Relaxed crystal structures

YSi2 (P6/mmm), relaxed in r2SCAN:
{"group": "P6/mmm", "cell": {"a": 4.066, "c": 4.002}, "sites": [["Y", "1a", 0, 0, 0], ["Si", "2d", "1/3", "2/3", 0.5]]}

YSi2 (P6/mmm), no spin, relaxed in r2SCAN:
{"group": "P6/mmm", "cell": {"a": 4.066, "c": 4.002}, "sites": [["Y", "1a", 0, 0, 0], ["Si", "2d", "1/3", "2/3", 0.5]]}

USi2 (P6/mmm), relaxed in r2SCAN:
{"group": "P6/mmm", "cell": {"a": 4.045, "c": 3.906}, "sites": [["U", "1a", 0, 0, 0], ["Si", "2d", "1/3", "2/3", 0.5]]}
